Relaxed structures: GeBi2S4

Sheets with different numbers of (0001) layers were taken from layered GeBi2S4, stacked as in the bulk. Indices refer to the conventional cell of the ordered crystal (R-3m). Each sheet stands free in vacuum, and its atoms and in-plane lattice relaxed.

GeBi2S4 (R-3m), relaxed in r2SCAN+rVV10 (our DFT code):
{"group": "R-3m", "cell": {"a": 3.958, "c": 37.573}, "sites": [["Bi", "6c", 0, 0, 0.4238], ["Ge", "3a", 0, 0, 0], ["S", "6c", 0, 0, 0.1294], ["S", "6c", 0, 0, 0.2936]]}

GeBi2S4 (R-3m), relaxed in rVV10 (Quantum ESPRESSO):
{"group": "R-3m", "cell": {"a": 4.031, "c": 37.459}, "sites": [["Bi", "6c", 0, 0, 0.4257], ["Ge", "3a", 0, 0, 0], ["S", "6c", 0, 0, 0.1319], ["S", "6c", 0, 0, 0.2924]]}

A sheet of GeBi2S4 (R-3m), 1 layer, relaxed in r2SCAN+rVV10 (our DFT code):
7
Lattice="3.9514 0 0 -1.9757 3.422 0 0 0 22.8804" pbc="T T F"
S 0 0 6.568
Bi 1.976 1.141 8.033
S 0 2.281 9.943
Ge 0 0 11.44
S 1.976 1.141 12.938
Bi 0 2.281 14.848
S 0 0 16.312

A sheet of GeBi2S4 (R-3m), 1 layer, relaxed in rVV10 (Quantum ESPRESSO):
7
Lattice="4.0162 0 0 -2.0081 3.4782 0 0 0 22.8804" pbc="T T F"
S 0 0 6.476
Bi 2.008 1.159 7.96
S 0 2.319 9.899
Ge 0 0 11.44
S 2.008 1.159 12.981
Bi 0 2.319 14.921
S 0 0 16.404

A sheet of GeBi2S4 (R-3m), 2 layers, relaxed in r2SCAN+rVV10 (our DFT code):
14
Lattice="3.9545 0 0 -1.9773 3.4247 0 0 0 35.4067" pbc="T T F"
S 0 0 6.556
Bi 1.977 1.142 8.019
S 0 2.283 9.928
Ge 0 0 11.423
S 1.977 1.142 12.92
Bi 0 2.283 14.827
S 0 0 16.292
S 1.977 1.142 19.115
Bi 0 2.283 20.58
S 0 0 22.487
Ge 1.977 1.142 23.983
S 0 2.283 25.479
Bi 0 0 27.388
S 1.977 1.142 28.851

A sheet of GeBi2S4 (R-3m), 2 layers, relaxed in rVV10 (Quantum ESPRESSO):
14
Lattice="4.024 0 0 -2.012 3.4849 0 0 0 35.4067" pbc="T T F"
S 0 0 6.505
Bi 2.012 1.162 7.983
S 0 2.323 9.92
Ge 0 0 11.453
S 2.012 1.162 12.991
Bi 0 2.323 14.92
S 0 0 16.403
S 2.012 1.162 19.004
Bi 0 2.323 20.487
S 0 0 22.416
Ge 2.012 1.162 23.953
S 0 2.323 25.487
Bi 0 0 27.423
S 2.012 1.162 28.902
